Relaxed surfaces of HLi2N3Tc2 (P63/mmc)

Miller indices refer to the conventional cell with roughly a = 2.8 Å, c = 20.8 Å. A slab's termination, or an adsorbate's site, needn't be the most stable one. Unless it was free, the lattice is the bulk crystal's, which may come from another functional.

A (0001) slab (4 H, 8 Li, 12 N and 8 Tc atoms), relaxed in r2SCAN:
32
Lattice="2.851 0 0 0 4.938 0 0 0 35.084" pbc="T T F"
H 0 4.745 7.423
Li 1.425 0.521 8.205
Li 0 3.368 8.542
N 0 1.659 9.78
N 1.425 4.105 9.811
Tc 0 0.011 10.984
Tc 1.425 2.465 11.002
N 0 1.644 12.381
N 1.425 4.121 12.39
Tc 0 0.001 13.775
Tc 1.425 2.476 13.775
N 0 1.65 14.969
N 1.425 4.118 14.973
Li 1.425 0.825 16.379
Li 0 3.292 16.381
H 0 0 17.542
H 1.425 2.469 17.542
Li 0 1.644 18.705
Li 1.425 4.115 18.703
N 1.425 0.819 20.115
N 0 3.289 20.111
Tc 1.425 2.468 21.309
Tc 0 4.931 21.309
N 1.425 0.825 22.704
N 0 3.286 22.694
Tc 0 0.004 24.082
Tc 1.425 2.458 24.1
N 1.425 0.81 25.304
N 0 3.302 25.273
Li 1.425 4.039 26.542
Li 0 1.948 26.879
H 1.425 2.662 27.661

A (0001) slab (2 H, 4 Li, 6 N and 4 Tc atoms), relaxed in r2SCAN with the first 8 atoms held:
16
Lattice="2.851 0 0 -1.4255 2.469 0 0 0 33.6748" pbc="T T F"
Tc 0 0 12.152
N 0 1.646 13.544
Tc 0 0 14.936
N 0 1.646 16.133
Li 1.425 0.823 17.542
H 0 0 18.705
Li 0 1.646 19.868
N 1.425 0.823 21.277
Li 0 1.646 7.378
H 0 0 8.204
Li 1.425 0.823 9.758
N 0 1.646 10.941
Tc 0 0 22.474
N 1.425 0.823 23.835
Tc 0 0 25.272
N 1.425 0.823 26.375

A (1 0 -1 12) slab (16 H, 32 Li, 48 N and 32 Tc atoms), relaxed in r2SCAN:
128
Lattice="2.851 0 0 0 36.111 0 0 0 25.2877" pbc="T T F"
Li 1.425 10.884 7.286
N 0 3.58 7.415
H 0 11.933 7.38
N 1.425 17.034 7.392
N 0 25.682 7.47
Tc 0 23.999 7.613
Tc 0 5.461 7.694
N 1.425 6.757 7.756
Li 0 27.784 7.87
H 0 29.81 7.887
Li 1.425 13.43 8.049
Tc 0 18.206 8.012
Li 0 31.821 8.038
N 0 33.965 8.13
N 0 20.299 8.19
Tc 0 35.953 8.343
Li 0 8.131 8.439
N 1.425 1.322 8.663
H 1.425 9.787 8.712
N 0 14.734 8.683
Tc 1.425 21.61 8.837
Tc 1.425 3.425 8.884
N 1.425 23.71 9.001
H 1.425 27.779 9.149
Tc 1.425 16.099 9.182
Li 1.425 25.756 9.213
Li 1.425 29.781 9.151
N 0 4.817 9.516
Li 0 11.171 9.531
N 1.425 31.882 9.517
N 1.425 18.318 9.554
Tc 1.425 33.912 9.59
Li 1.425 6.259 10.085
N 1.425 12.662 10.084
N 0 35.353 10.204
Tc 0 19.731 10.252
N 0 21.716 10.303
Tc 0 1.49 10.365
H 0 7.755 10.381
Li 0 23.784 10.535
Tc 0 14.043 10.603
H 0 25.843 10.588
Li 0 27.782 10.681
N 0 16.196 10.789
N 1.425 2.819 10.874
Li 1.425 9.036 10.927
N 0 29.905 10.962
Tc 0 31.92 10.978
Li 0 4.311 11.492
N 0 10.595 11.511
Tc 1.425 17.657 11.543
N 1.425 19.681 11.705
N 1.425 33.411 11.658
Tc 1.425 35.594 11.832
H 1.425 5.737 11.941
Li 1.425 21.828 11.908
Tc 1.425 11.96 12.033
H 1.425 23.784 11.987
Li 1.425 25.722 12.013
N 1.425 14.117 12.22
N 0 0.846 12.303
N 1.425 27.913 12.292
Li 0 7.045 12.395
Tc 1.425 29.931 12.422
Li 1.425 2.378 12.893
Tc 0 15.603 12.866
N 1.425 8.577 12.985
N 0 17.622 12.996
N 0 31.417 13.068
H 0 3.686 13.347
Li 0 19.812 13.275
H 0 21.751 13.3
Tc 0 33.574 13.255
Li 0 23.706 13.379
Tc 0 9.94 13.455
N 0 12.123 13.629
N 0 25.853 13.582
Tc 0 27.877 13.745
Li 1.425 5.112 13.796
N 1.425 34.94 13.777
Tc 1.425 13.614 14.31
N 1.425 15.63 14.326
Li 0 0.387 14.361
N 0 6.604 14.414
N 1.425 29.338 14.498
Li 1.425 17.752 14.606
H 1.425 19.691 14.7
Tc 1.425 31.492 14.685
Li 1.425 21.751 14.752
H 1.425 1.668 14.907
Tc 1.425 7.934 14.923
N 1.425 23.818 14.984
Tc 1.425 25.804 15.036
N 1.425 10.181 15.083
Li 0 3.165 15.203
N 0 32.872 15.204
Tc 0 11.622 15.698
N 0 27.216 15.733
N 1.425 4.607 15.772
N 0 13.652 15.77
Li 1.425 34.364 15.757
Li 0 15.753 16.137
H 0 17.755 16.138
Li 0 19.779 16.075
Tc 0 29.436 16.106
N 0 21.824 16.286
Tc 0 5.998 16.404
Tc 0 23.924 16.451
N 0 8.101 16.625
N 1.425 30.8 16.605
H 0 35.747 16.576
Li 1.425 1.292 16.848
Tc 1.425 9.581 16.945
N 1.425 25.236 17.098
N 1.425 11.569 17.158
Li 1.425 13.713 17.25
Li 0 32.104 17.238
Tc 1.425 27.328 17.276
H 1.425 15.724 17.401
Li 1.425 17.75 17.418
N 0 2.666 17.532
Tc 1.425 3.963 17.594
Tc 1.425 21.535 17.675
N 1.425 19.853 17.818
N 1.425 5.843 17.872
N 0 28.5 17.895
H 1.425 33.601 17.907
Li 0 34.65 18.001

A (10-15) slab (10 H, 20 Li, 30 N and 20 Tc atoms), relaxed in r2SCAN with the first 28 atoms held:
80
Lattice="2.851 0 0 1.4255 24.0536 0 0 0 24.8586" pbc="T T F"
N 1.425 15.933 10.491
Li 2.851 17.564 10.508
Li 2.851 8.167 10.642
Tc 2.851 14.483 10.583
N 1.425 3.695 10.844
Tc 1.425 10.826 11.273
N 2.851 12.444 11.281
H 2.851 6.325 11.458
N 2.851 0.206 11.635
Tc 1.425 1.823 11.643
N 1.425 8.954 12.072
Li 2.851 4.482 12.274
Tc 1.425 22.219 12.333
Li 1.425 19.138 12.408
N 2.851 20.77 12.425
H 2.851 17.718 12.518
N 2.851 14.665 12.61
Li 1.425 16.297 12.627
Tc 1.425 13.216 12.702
Li 1.425 6.9 12.761
N 2.851 2.427 12.963
Tc 2.851 9.559 13.392
N 1.425 11.176 13.401
H 1.425 5.057 13.577
Tc 2.851 0.556 13.762
N 2.851 22.992 13.754
N 2.851 7.687 14.191
Li 1.425 3.214 14.393
H 2.851 8.484 7.245
N 2.851 2.449 7.31
Tc 1.425 3.895 7.394
Li 1.426 9.422 7.708
N 1.425 11.516 7.965
N 2.851 16.991 8.144
Li 1.425 21.729 8.132
N 2.851 23.36 8.138
Tc 2.851 0.714 8.248
Li 2.851 7.015 8.202
Li 1.425 18.706 8.215
H 2.851 20.211 8.19
N 2.851 4.804 8.491
Tc 1.425 15.801 8.553
Tc 2.851 12.026 9.05
N 1.425 13.875 9.151
H 1.425 7.369 9.393
N 1.425 1.491 9.573
Tc 2.851 3.067 9.557
N 2.851 10.231 9.979
Li 1.425 5.677 10.131
Li 2.851 20.369 10.192
Tc 2.851 23.458 10.242
H 1.425 18.935 10.319
N 1.425 22.003 10.305
Tc 2.851 20.961 14.432
Li 2.851 17.887 14.472
N 1.426 19.467 14.463
N 1.425 13.428 14.728
H 1.426 16.49 14.681
Tc 2.851 11.977 14.795
Li 2.851 15.065 14.808
Li 2.851 5.828 14.95
N 1.425 1.166 15.087
Tc 1.425 8.333 15.477
N 2.851 9.897 15.465
N 1.426 21.534 15.88
Tc 2.851 23.334 15.95
H 2.851 3.741 16.198
Li 2.851 1.715 16.395
N 1.425 6.53 16.438
Tc 1.426 19.578 16.416
Tc 1.425 10.672 16.795
H 2.851 15.213 16.816
Li 1.426 16.695 16.752
N 2.851 18.395 16.816
N 2.851 12.077 16.904
Li 1.425 13.711 16.884
Li 1.425 4.687 17.008
N 1.425 23.895 17.067
Tc 2.851 7.425 17.593
N 1.425 8.862 17.656
